Relaxed crystal structures

KCdP (P63/mmc), relaxed in r2SCAN:
{"group": "P6_3/mmc", "cell": {"a": 4.396, "c": 9.952}, "sites": [["K", "2a", 0, 0, 0], ["Cd", "2d", "1/3", "2/3", 0.75], ["P", "2c", "1/3", "2/3", 0.25]]}

CsCdP (Cmcm), relaxed in r2SCAN:
{"group": "Cmcm", "cell": {"a": 7.494, "b": 8.824, "c": 6.867}, "sites": [["Cs", "4c", 0, 0.6192, 0.25], ["Cd", "4a", 0, 0, 0], ["P", "4c", 0, 0.1929, 0.25]]}

Cd2P5 (F-43m), relaxed in r2SCAN:
{"group": "F-43m", "cell": {"a": 10.741}, "sites": [["Cd", "16e", 0.1, 0.1, 0.1], ["P", "16e", 0.6276, 0.6276, 0.6276], ["P", "24g", 0.9813, 0.25, 0.25]]}

LiCdAlP2 (I212121), relaxed in r2SCAN:
{"group": "I2_12_12_1", "cell": {"a": 5.813, "b": 5.875, "c": 11.363}, "sites": [["Li", "4c", 0, 0.25, 0.3626], ["Cd", "4c", 0, 0.25, 0.1128], ["Al", "4c", 0, 0.25, 0.6293], ["P", "4a", 0.2762, 0, 0.25], ["P", "4b", 0.25, 0.5402, 0]]}

LiCd2AlSiP4 (C2), relaxed in r2SCAN:
{"group": "I2", "cell": {"a": 5.763, "b": 10.996, "c": 5.746, "beta": 88.98}, "sites": [["Li", "2a", 0, 0.363, 0], ["Cd", "2a", 0, 0.1144, 0], ["Cd", "2b", 0.5, 0.3777, 0], ["Al", "2b", 0.5, 0.8789, 0], ["Si", "2a", 0, 0.6318, 0], ["P", "4c", 0.7436, 0.2512, 0.2884], ["P", "4c", 0.2931, 0.0084, 0.2627]]}

LiCdAlP2 (P-4m2), relaxed in r2SCAN:
{"group": "P-4m2", "cell": {"a": 4.047, "c": 5.86}, "sites": [["Li", "1d", 0, 0, 0.5], ["Cd", "1c", 0.5, 0.5, 0.5], ["Al", "1a", 0, 0, 0], ["P", "2g", 0, 0.5, 0.2263]]}

NaCdAlP2 (P2/m), relaxed in r2SCAN:
{"group": "P2/m", "cell": {"a": 7.23, "b": 4.071, "c": 7.233, "beta": 88.09}, "sites": [["Na", "1a", 0, 0, 0], ["Na", "1e", 0.5, 0.5, 0], ["Al", "2m", 0.3333, 0, 0.6234], ["Cd", "2n", 0.8473, 0.5, 0.6568], ["P", "2m", 0.3548, 0, 0.2844], ["P", "2n", 0.8124, 0.5, 0.258]]}

KCdAlP2 (P2/m), relaxed in r2SCAN:
{"group": "P2/m", "cell": {"a": 7.287, "b": 4.113, "c": 7.938, "beta": 88.77}, "sites": [["K", "1a", 0, 0, 0], ["K", "1e", 0.5, 0.5, 0], ["Al", "2m", 0.3345, 0, 0.6133], ["Cd", "2n", 0.8471, 0.5, 0.6404], ["P", "2m", 0.3524, 0, 0.3042], ["P", "2n", 0.8117, 0.5, 0.2821]]}

Na3LiCd4Al4P8 (P1), relaxed in r2SCAN:
{"group": "P1", "cell": {"a": 7.091, "b": 8.27, "c": 7.127, "alpha": 90.72, "beta": 90.59, "gamma": 89.65}, "sites": [["Li", "1a", 0.8039, 0.9006, -0.0065], ["Na", "1a", 0.2615, 0.1231, 0.9903], ["Na", "1a", 0.2494, 0.621, 0.007], ["Na", "1a", 0.7539, 0.3804, 0.9931], ["Cd", "1a", 0.0783, 0.3973, 0.6598], ["Cd", "1a", 0.9191, 0.6106, 0.3382], ["Cd", "1a", 0.58, 0.1033, 0.6585], ["Cd", "1a", 0.4242, 0.8884, 0.3319], ["Al", "1a", 0.079, 0.869, 0.6196], ["Al", "1a", 0.921, 0.132, 0.3766], ["Al", "1a", 0.5775, 0.6315, 0.6245], ["Al", "1a", 0.4229, 0.3637, 0.3776], ["P", "1a", 0.0656, 0.8876, 0.2736], ["P", "1a", 0.9347, 0.1144, 0.7215], ["P", "1a", 0.5658, 0.6065, 0.2818], ["P", "1a", 0.4349, 0.3863, 0.7203], ["P", "1a", 0.104, 0.3511, 0.2628], ["P", "1a", 0.8929, 0.6563, 0.7468], ["P", "1a", 0.607, 0.1432, 0.2541], ["P", "1a", 0.3933, 0.8521, 0.7387]]}

Na6MgCd8Al8P16 (P1), relaxed in r2SCAN:
{"group": "P1", "cell": {"a": 7.088, "b": 10.791, "c": 10.965, "alpha": 98.78, "beta": 90.88, "gamma": 90.02}, "sites": [["Na", "1a", 0.255, 0.814, 0.193], ["Na", "1a", 0.7682, 0.2122, 0.7823], ["Na", "1a", 0.7628, 0.4661, 0.5366], ["Na", "1a", 0.2757, 0.576, 0.4118], ["Na", "1a", 0.268, 0.3378, 0.6739], ["Na", "1a", 0.7689, 0.7014, 0.2937], ["Mg", "1a", 0.8437, 0.9775, 0.027], ["Cd", "1a", 0.428, 0.0495, 0.1153], ["Cd", "1a", 0.1004, 0.0578, 0.6276], ["Cd", "1a", 0.9308, 0.9943, 0.3516], ["Cd", "1a", 0.5819, 0.9161, 0.766], ["Cd", "1a", 0.0964, 0.543, 0.1094], ["Cd", "1a", 0.9402, 0.4954, 0.8471], ["Cd", "1a", 0.5905, 0.3727, 0.2469], ["Cd", "1a", 0.4405, 0.6368, 0.7033], ["Al", "1a", 0.0994, 0.7751, 0.8667], ["Al", "1a", 0.9469, 0.2721, 0.1004], ["Al", "1a", 0.594, 0.6546, 0.9857], ["Al", "1a", 0.4405, 0.3857, 0.983], ["Al", "1a", 0.1026, 0.2661, 0.3572], ["Al", "1a", 0.9319, 0.7805, 0.6123], ["Al", "1a", 0.5878, 0.1514, 0.4663], ["Al", "1a", 0.4363, 0.8969, 0.4857], ["P", "1a", 0.088, 0.098, 0.1765], ["P", "1a", 0.9463, 0.9468, 0.7941], ["P", "1a", 0.575, 0.9673, 0.3109], ["P", "1a", 0.4553, 0.0801, 0.6427], ["P", "1a", 0.1232, 0.324, 0.9323], ["P", "1a", 0.9093, 0.7324, 0.0361], ["P", "1a", 0.6328, 0.2122, 0.0308], ["P", "1a", 0.4138, 0.8302, 0.9406], ["P", "1a", 0.0858, 0.6122, 0.6875], ["P", "1a", 0.9459, 0.4342, 0.28], ["P", "1a", 0.5858, 0.4742, 0.8218], ["P", "1a", 0.4548, 0.5659, 0.1483], ["P", "1a", 0.1163, 0.8278, 0.4455], ["P", "1a", 0.9104, 0.2154, 0.5215], ["P", "1a", 0.6199, 0.7279, 0.5418], ["P", "1a", 0.4088, 0.3249, 0.4289]]}
